Relaxed structures: amorphous Sn67Ga25Hf8 oxide

A learned potential made each cell by melting and quenching, and DFT then relaxed it at 0 K.

A cell of the glass, with its volume free (Ga8Hf3O64Sn23), relaxed in r2SCAN+rVV10:
98
Lattice="10.7549 0 0 0 10.7549 0 0 0 10.7549" pbc="T T T"
Hf 2.056 6.625 0.175
O 0.337 7.718 0.346
Ga 10.374 9.464 0.281
O 4.055 6.457 0.354
Sn 2.285 1.535 0.578
Sn 10.663 3.716 0.906
O 1.206 5.126 1.124
Sn 7.093 8.796 1.092
Hf 7.436 4.915 1.216
O 4.247 1.677 1.349
O 6.415 6.798 1.286
O 9.181 6.038 1.464
O 5.074 9.107 1.521
O 5.487 4.294 1.722
O 2.427 10.523 1.667
O 8.918 3.434 1.808
O 2.588 7.841 1.786
O 7.467 10.587 1.889
Ga 4.294 10.69 1.938
O 1.174 2.429 2.084
Sn 4.51 7.198 2.148
O 10.542 9.942 2.062
O 8.358 8.271 2.79
Sn 1.415 9.007 2.895
O 7.397 5.026 3.331
O 9.518 1.362 3.422
O 3.676 5.691 3.382
Sn 9.38 6.55 3.379
Sn 8.684 10.219 3.448
Ga 0.608 1.378 3.465
O 0.583 7.131 3.47
O 6.56 2.678 3.755
Sn 8.532 3.187 3.808
Sn 5.34 4.428 3.751
O 5.565 7.735 3.773
O 4.598 10.615 3.81
O 1.514 10.615 4.143
O 9.922 4.649 4.214
O 2.747 8.263 4.409
O 4.125 2.951 4.503
Sn 2.104 6.251 4.712
Ga 4.429 8.957 4.685
Sn 5.502 1.341 4.813
O 9.94 9.461 4.848
O 7.369 0.258 4.936
O 8.383 6.877 5.057
O 0.82 1.952 5.255
O 1.585 4.349 5.288
Ga 6.549 7.166 5.371
O 5.566 5.527 5.476
O 8.954 2.703 5.738
Sn 2.609 2.671 5.894
Ga 10.525 3.897 6.001
O 5.588 8.678 6.039
Sn 0.554 10.41 5.956
O 0.429 6.622 6.092
O 3.839 1.019 6.199
O 3.088 6.311 6.534
O 6.183 2.005 6.598
Sn 8.023 1.129 6.748
Sn 9.274 6.774 6.844
O 1.517 8.966 7.015
O 9.767 0.217 7.171
O 7.483 7.512 7.243
O 9.459 4.852 7.299
Sn 4.953 5.137 7.426
O 1.549 0.684 7.476
O 3.558 3.576 7.466
O 6.807 4.442 7.466
O 0.849 3.134 7.674
Sn 1.59 7.037 7.711
Sn 4.973 0.92 7.93
O 6.809 10.595 7.854
Sn 6.042 8.73 8.028
O 4.256 9.808 8.108
O 5.038 6.967 8.245
O 8.78 2.177 8.48
O 10.277 7.328 8.497
Sn 10.697 1.44 8.582
Sn 2.283 9.917 8.707
Ga 2.202 3.823 8.806
Sn 8.126 4.086 8.842
O 1.785 5.57 9.1
O 2.342 8.03 9.335
O 5.549 1.829 9.472
O 4.971 4.766 9.477
O 3.023 0.66 9.722
O 0.38 10.409 9.665
O 7.6 5.96 9.919
Ga 5.616 6.567 10.018
O 6.192 8.431 10.002
O 9.774 4.654 10.051
Sn 9.476 6.754 10.287
O 0.464 2.214 10.388
O 2.945 3.258 10.394
O 7.119 3.514 10.573
O 8.744 8.67 10.635
Hf 5.039 3.184 10.75

A cell of the glass, with its volume free (Ga10Hf2O67Sn24), relaxed in r2SCAN+rVV10:
103
Lattice="10.8445 0 0 0 10.8445 0 0 0 10.8445" pbc="T T T"
O 4.402 9.868 0.054
O 6.158 6.52 0.244
Sn 2.644 8.691 0.212
O 0.821 7.677 0.31
Sn 6.171 8.676 0.341
O 7.261 3.787 0.406
Sn 7.481 1.579 0.547
Ga 4.317 6.03 0.45
Ga 9.824 7.954 0.543
Sn 10.665 3.451 0.584
O 7.285 10.431 0.733
Sn 10.515 0.158 0.791
O 3.29 1.57 1
O 8.073 8.068 1.207
O 1.354 4.519 1.428
Sn 3.124 3.493 1.51
O 9.997 6.145 1.54
O 3.033 6.955 1.491
Ga 1.173 6.41 1.639
O 0.533 1.847 1.779
O 5.992 2.025 1.84
O 2.088 9.793 1.812
Ga 6.31 3.862 2.008
O 4.629 4.789 2.027
O 8.979 0.877 2.128
O 9.357 3.547 2.088
O 10.202 9.385 2.06
O 5.937 8.743 2.367
Sn 8.036 9.668 2.51
Ga 2.537 0.704 2.568
O 7.079 5.462 2.802
Sn 9.031 5.339 3.101
O 4.204 0.145 3.278
O 2.833 2.647 3.254
O 1.065 7.193 3.323
Ga 1.064 9.129 3.398
Sn 10.034 2.146 3.536
O 6.922 0.209 3.557
O 1.13 0.189 3.736
Sn 4.634 9.073 3.838
O 5.936 3.448 3.888
Sn 5.418 1.555 4.031
O 4.462 7.049 4.022
Sn 5.492 5.383 4.192
O 2.748 8.822 4.398
O 8.342 9.018 4.448
O 9.366 3.861 4.531
O 9.523 6.423 4.637
Sn 2.484 6.715 4.719
O 1.181 4.97 4.898
O 9.403 0.81 4.978
O 0.645 2.275 5.046
Sn 2.391 3.348 5.143
O 3.698 4.915 5.075
O 0.11 9.18 5.139
O 3.766 1.759 5.383
Sn 7.633 10.684 5.393
O 5.751 9.512 5.45
Sn 0.443 0.299 5.68
O 6.495 1.459 5.764
Ga 10.345 4.951 5.782
O 6.563 5.548 5.798
Sn 9.506 7.979 5.902
O 2.004 7.187 6.526
O 10.167 6.412 7.001
O 1.944 10.695 7.001
O 2.245 2.906 7.143
O 7.827 7.999 7.069
Sn 3.451 1.181 7.266
O 10.528 4.053 7.449
Sn 5.616 5.027 7.405
O 4.809 7.384 7.396
Sn 5.989 8.966 7.401
O 7.532 10.533 7.398
O 5.254 3.036 7.522
O 10.55 0.814 7.669
O 10.141 8.99 7.658
Hf 6.509 1.543 7.877
O 4.927 10.788 7.862
O 3.782 5.171 8.109
O 8.12 2.496 8.24
Hf 2.94 7.073 8.205
Sn 10.014 2.512 8.549
O 7.144 5.298 8.531
Ga 10.506 5.665 8.645
Ga 8.631 8.635 8.744
Sn 0.624 10.079 8.664
Sn 2.534 3.798 8.934
O 1.495 5.646 9.026
O 2.108 8.787 9.039
O 3.35 1.795 9.177
O 6.808 8.791 9.304
O 9.171 6.989 9.715
O 0.856 2.917 9.759
O 6.076 1.386 9.938
O 9.628 4.494 9.98
O 3.956 7.405 10.058
O 9.756 9.595 10.157
Sn 7.782 5.513 10.311
O 1.209 0.065 10.374
Ga 4.342 0.851 10.463
O 9.446 1.748 10.556
O 3.616 4.327 10.6

A cell of the glass, with its volume free (Ga8Hf3O64Sn23), relaxed in r2SCAN+rVV10:
98
Lattice="10.6783 0 0 0 10.6783 0 0 0 10.6783" pbc="T T T"
O 8.288 6.131 0.016
O 0.167 2.617 0.187
Sn 4.429 0.815 0.513
Sn 4.291 5.625 0.632
Ga 6.147 3.229 0.936
O 1.606 9.752 0.911
Ga 3.173 8.529 0.958
O 8.015 3.306 1.096
O 7.816 9.509 1.33
O 2.311 4.673 1.571
Ga 8.165 5.176 1.588
Sn 0.831 6.151 1.7
O 6.055 1.356 1.756
O 10.302 7.871 1.848
O 4.352 9.814 1.831
Sn 9.859 2.731 1.889
O 4.612 3.929 1.864
O 9.799 0.746 2.025
O 5.007 6.944 1.957
O 9.954 4.901 2.078
O 2.327 7.446 2.299
Sn 0.104 9.8 2.267
O 7.966 6.95 2.383
O 3.357 1.593 2.47
Sn 6.704 10.377 2.707
O 0.995 2.907 2.972
O 6.891 4.702 3.025
Hf 3.114 3.514 3.236
Sn 6.283 6.689 3.429
Sn 3.418 10.589 3.549
O 9.034 3.053 3.73
Sn 9.401 7.321 3.752
O 1.517 9.7 3.759
O 7.738 0.93 3.956
O 0.527 6.448 3.952
O 6.634 8.74 3.981
O 9.511 9.311 3.988
Hf 6.876 2.961 4.14
O 5.289 0.304 4.232
O 3.192 5.479 4.168
Sn 2.416 7.319 4.333
O 3.886 8.749 4.533
O 4.811 3.434 4.592
Sn 0.072 2.901 4.734
O 8.055 6.635 5.015
O 10.63 0.952 5.204
O 5.432 6.434 5.186
O 2.757 0.667 5.305
O 1.954 3.342 5.341
Sn 8.869 0.026 5.382
Sn 5.568 9.462 5.605
Ga 4.333 4.936 5.709
O 7.414 3.555 5.813
Sn 1.236 10.12 5.947
O 1.674 8.116 6.075
O 7.183 0.035 6.411
O 10.19 3.866 6.372
Sn 6.891 6.434 6.66
O 10.047 9.591 6.678
O 2.879 5.573 6.836
Ga 3.509 1.174 6.936
Sn 1.4 4.274 7.046
O 6.414 8.322 7.086
O 4.742 10.46 7.175
O 5.515 5.103 7.278
Ga 8.407 3.581 7.382
O 3.894 2.823 7.465
O 9.045 1.614 7.614
O 1.982 0.354 7.663
O 8.276 5.572 7.725
O 3.942 7.877 7.717
O 0.578 5.981 7.891
Sn 2.158 7.245 8.008
Sn 7.287 0.763 8.341
O 6.82 2.705 8.284
Ga 9.947 9.392 8.55
O 1.231 3.005 8.554
Hf 5.132 3.752 8.735
O 1.147 8.788 8.805
Sn 5.104 9.04 8.762
Ga 10.246 2.147 9.043
O 9.319 3.777 9.044
O 8.182 9.808 9.069
Sn 9.676 5.757 9.253
O 9.494 7.784 9.38
O 10.527 0.325 9.476
O 5.862 0.068 9.607
O 3.4 4.539 9.702
Sn 1.77 10.562 9.673
O 6.041 7.781 9.95
O 3.62 9.783 10.05
O 5.135 2.409 10.29
O 2.644 1.576 10.436
O 5.935 4.825 10.441
Sn 1.846 3.59 10.451
O 0.654 5.488 10.461
O 3.173 7.099 10.459
Sn 7.859 8.178 10.553

A cell of the glass, with its volume free (Ga8Hf3O64Sn23), relaxed in r2SCAN+rVV10:
98
Lattice="10.6227 0 0 0 10.6227 0 0 0 10.6227" pbc="T T T"
O 9.495 4.884 0.086
Ga 2.388 3.951 0.169
Hf 5.96 9.005 0.277
Hf 3.327 0.478 0.432
O 8.635 1.956 0.356
O 10.503 7.409 0.369
O 4.356 7.607 0.384
O 9.938 10.018 0.383
Sn 8.639 6.561 0.966
O 5.763 2.18 1.173
O 4.075 4.178 1.183
O 6.966 5.542 1.293
O 2.103 9.593 1.328
O 7.277 10.197 1.608
O 1.368 4.381 1.704
Sn 10.014 3.803 1.787
O 4.556 9.937 1.752
O 0.186 1.882 1.87
Sn 0.275 8.825 1.867
Sn 7.471 1.487 2.008
Sn 3.471 8.221 2.105
O 2.896 1.592 2.178
O 6.077 7.932 2.151
O 1.628 7.327 2.404
O 9.07 8.111 2.414
O 9.573 5.62 2.543
Sn 4.442 2.88 2.694
O 8.3 3.223 2.707
O 3.92 6.316 2.737
Sn 5.928 6.026 2.921
Ga 7.482 8.843 2.9
Sn 2.058 5.533 3.225
Sn 1.393 1.055 3.436
O 0.352 10.048 3.438
O 5.494 1.447 3.643
O 5.889 4.08 3.623
O 7.984 1.185 4.024
O 3.209 3.86 3.991
O 7.444 6.779 4.129
O 3.579 8.8 4.093
O 0.465 4.688 4.262
Sn 9.377 6.06 4.524
O 6.665 9.373 4.458
Sn 4.762 10.402 4.5
Sn 7.408 3.106 4.702
O 0.215 7.413 4.69
O 3.005 0.81 4.826
O 0.527 2.066 4.934
O 5.134 6.386 5.05
O 2.478 5.942 5.202
O 8.553 4.49 5.438
Ga 1.169 3.726 5.637
Sn 7.629 0.066 5.712
Sn 4.142 4.714 5.712
Sn 3.304 7.644 5.828
O 9.613 10.267 5.958
Hf 6.732 7.429 6.082
O 5.691 0.591 6.204
O 5.793 3.6 6.208
O 8.778 7.301 6.181
Sn 10.397 8.439 6.33
O 4.902 8.697 6.345
O 8.152 1.903 6.45
O 2.823 3.311 6.535
Ga 2.892 1.43 6.595
O 1.77 8.715 6.619
Sn 10.145 1.486 6.737
O 0.107 3.393 7.131
O 7.279 9.239 7.087
O 1.277 0.74 7.213
O 3.763 6.191 7.308
O 6.748 6.068 7.44
O 3.611 0.118 7.679
Sn 6.561 4.223 7.976
Sn 5.483 9.964 7.951
O 0.049 5.995 8.102
Ga 1.982 9.897 8.232
O 10.37 8.755 8.431
O 8.321 3.566 8.6
O 9.578 1.113 8.694
Sn 10.134 4.267 8.849
O 5.536 8.17 8.937
O 6.114 2.44 8.968
O 2.545 8.256 9.087
Sn 4.159 6.664 9.237
Ga 7.81 1.684 9.282
O 5.188 4.854 9.352
Sn 0.969 7.128 9.399
O 7.328 10.426 9.377
Ga 8.89 9.317 9.559
O 1.688 0.316 9.834
O 2.386 5.646 9.871
O 4.836 10.452 9.916
O 0.69 3.113 10.025
O 3.365 2.406 10.163
Ga 5.056 3.243 10.379
O 7.837 7.999 10.402
Sn 10.614 1.21 10.492

A cell of the glass, with its volume free (Ga10Hf3O67Sn23), relaxed in r2SCAN+rVV10:
103
Lattice="10.7986 0 0 0 10.7986 0 0 0 10.7986" pbc="T T T"
O 4.567 0.815 0.075
O 5.609 8.028 0.181
O 2.123 3.167 0.326
Sn 3.301 10.07 0.27
O 0.108 6.714 0.353
O 7.681 2.001 0.524
Hf 6.808 4.133 0.552
O 8.409 8.723 0.716
O 9.952 3.663 0.946
Ga 9.142 7.063 0.919
O 1.67 9.055 1.048
Sn 3.933 2.456 1.233
O 7.742 5.864 1.249
O 2.227 0.763 1.254
O 4.704 4.285 1.588
Sn 9.408 1.789 1.714
Ga 0.878 3.741 1.704
Sn 1.432 7.17 1.809
Ga 5.176 7.965 1.905
O 4.392 9.638 2.018
O 9.946 10.628 2.251
O 5.472 1.615 2.488
O 7.277 3.803 2.525
O 1.673 5.25 2.453
O 3.644 6.999 2.482
O 10.223 7.098 2.71
Sn 1.231 10.324 2.677
O 0.395 2.356 2.866
O 3.023 2.951 3.032
Ga 7.094 5.636 2.994
O 6.455 7.458 3.021
Sn 3.542 4.911 3.322
O 1.645 8.463 3.509
Sn 4.933 0.02 3.623
O 8.51 1.769 3.605
Ga 6.627 2.515 3.73
O 7.178 10.063 3.721
O 2.898 0.351 3.765
O 5.455 5.018 3.968
Ga 3.275 7.981 4.188
Sn 9.158 10.638 4.177
O 0.411 0.194 4.431
Hf 1.781 1.972 4.43
O 10.151 4.588 4.492
O 7.955 6.259 4.552
Sn 10.002 6.536 4.644
Sn 7.139 8.294 4.73
O 4.657 9.1 4.705
O 3.198 6.276 4.902
O 5.52 1.335 5.049
O 9.192 8.715 5.079
O 7.281 3.508 5.207
O 2.261 3.844 5.235
Hf 9.271 3.138 5.406
Sn 6.164 5.096 5.815
O 0.687 7.304 5.796
O 5.886 7.15 5.857
O 8.937 0.752 6.037
O 0.303 2.313 6.022
O 2.664 1.5 6.307
O 6.727 9.674 6.354
Ga 2.333 6.438 6.525
O 4.865 3.712 6.567
O 3.058 8.193 6.747
O 9.209 6.649 6.814
Sn 4.588 1.615 6.853
Sn 5.055 8.712 6.888
Sn 10.201 8.367 7.121
Sn 1.917 3.29 7.165
O 9.162 3.79 7.216
O 0.541 10.146 7.159
Ga 10.561 1.036 7.301
O 4.127 10.442 7.446
Sn 7.691 0.155 7.625
O 1.487 5.227 7.632
O 6.691 5.156 7.698
O 6.26 1.584 7.983
O 3.924 5.938 8.036
Sn 2.285 9.596 8.043
O 8.769 9.279 8.176
Sn 8.599 5.41 8.298
O 3.479 2.83 8.429
O 9.133 1.31 8.488
O 0.889 7.923 8.49
O 5.903 7.943 8.518
O 0.737 2.309 8.592
Sn 4.995 4.22 8.582
O 10.39 4.827 9.287
O 2.139 0.105 9.531
Sn 1.055 6.148 9.467
O 3.441 8.762 9.536
O 6.884 10.446 9.487
Sn 9.686 2.921 9.64
O 8.547 6.876 9.631
O 7.995 3.983 9.686
Sn 4.439 6.989 9.699
Sn 7.427 8.535 9.822
Ga 6.281 1.252 10.148
O 5.606 5.415 10.117
O 5.487 2.963 10.209
Ga 1.43 1.583 10.336
O 2.658 6.375 10.638
O 10.44 1.365 10.781

A cell of the glass, with its volume free (Ga8Hf3O66Sn24), relaxed in r2SCAN+rVV10:
101
Lattice="10.7504 0 0 0 10.7504 0 0 0 10.7504" pbc="T T T"
O 6.896 5.038 0.137
O 1.474 8.13 0.105
O 8.98 8.539 0.381
O 8.371 0.358 0.466
Sn 8.318 6.483 0.562
O 5.783 2.057 0.652
O 3.848 4.49 0.898
Ga 0.628 6.668 0.934
O 5.948 10.188 1.011
Sn 2.319 9.646 1.23
O 0.68 0.004 1.275
Sn 5.739 3.977 1.448
O 3.413 0.612 1.597
O 9.826 2.186 1.566
O 9.893 5.748 1.64
Sn 9.829 9.712 1.795
Sn 6.989 0.96 2.114
O 1.871 6.089 2.17
O 7.353 3.112 2.353
Ga 2.741 4.464 2.398
O 7.853 6.965 2.43
O 1.909 2.817 2.489
O 0.123 8.069 2.455
O 3.246 8.523 2.618
O 8.089 10.036 2.712
Ga 0.259 1.925 2.915
O 5.59 5.507 2.864
O 4.478 3.251 2.97
Ga 6.426 7.03 3.549
O 5.319 0.702 3.57
Hf 3.271 1.703 3.57
Hf 9.609 6.668 3.556
O 10.413 10.734 3.722
Sn 2.208 7.132 3.846
O 6.239 8.791 3.922
O 10.246 3.268 4.035
O 7.799 1.349 4.122
O 3.068 5.207 4.142
Sn 8.276 3.417 4.188
Sn 4.498 9.536 4.174
O 2.797 10.539 4.185
Sn 4.909 4.523 4.612
O 8.862 8.139 4.569
O 1.336 1.681 4.651
O 8.494 5.392 4.712
O 0.535 6.062 4.689
Sn 8.607 10.103 4.678
O 3.851 7.74 4.959
O 6.503 3.427 5.069
O 1.27 8.385 5.212
O 6.103 6.288 5.257
O 4.15 2.451 5.384
Sn 1.118 10.419 5.355
Sn 6.064 1.429 5.518
Hf 0.28 3.119 5.969
O 4.956 10.535 6.023
O 8.888 3.121 6.235
O 10.077 9.902 6.195
O 7.635 0.13 6.295
Ga 7.646 6.193 6.383
O 4.378 4.925 6.545
Sn 0.53 6.891 6.552
Sn 4.356 6.981 6.719
O 2.046 2.606 6.953
O 9.237 7.023 6.985
O 10.577 1.564 7.128
O 2.13 10.516 7.139
O 0.242 4.832 7.176
O 5.956 2.339 7.4
O 2.414 6.677 7.367
Sn 3.959 3.224 7.58
O 6.152 7.178 7.598
Sn 9.187 0.107 7.695
O 3.895 8.685 7.798
Ga 4.371 10.449 7.767
Sn 7.828 3.137 7.946
O 7.38 5.043 7.893
O 0.531 8.111 8.24
Sn 1.498 1.197 8.372
O 8.369 9.242 8.612
O 2.493 4.102 8.73
Ga 9.499 7.783 8.716
O 3.666 1.332 8.752
O 8.185 1.398 8.859
Sn 0.445 4.36 9.135
Sn 2.459 8.051 9.053
O 4.966 4.252 9.179
Sn 5.997 5.983 9.22
O 5.73 10.47 9.156
O 10.607 0.147 9.254
O 9.344 3.538 9.429
O 3.996 6.739 9.65
O 9.592 6.29 9.756
O 0.896 2.45 9.872
Ga 3.284 5.06 10.025
O 3.137 9.872 10.135
O 6.816 7.522 10.291
Sn 7.238 9.539 10.29
Sn 9.763 1.698 10.415
O 1.386 5.539 10.393
Sn 4.595 0.585 10.643
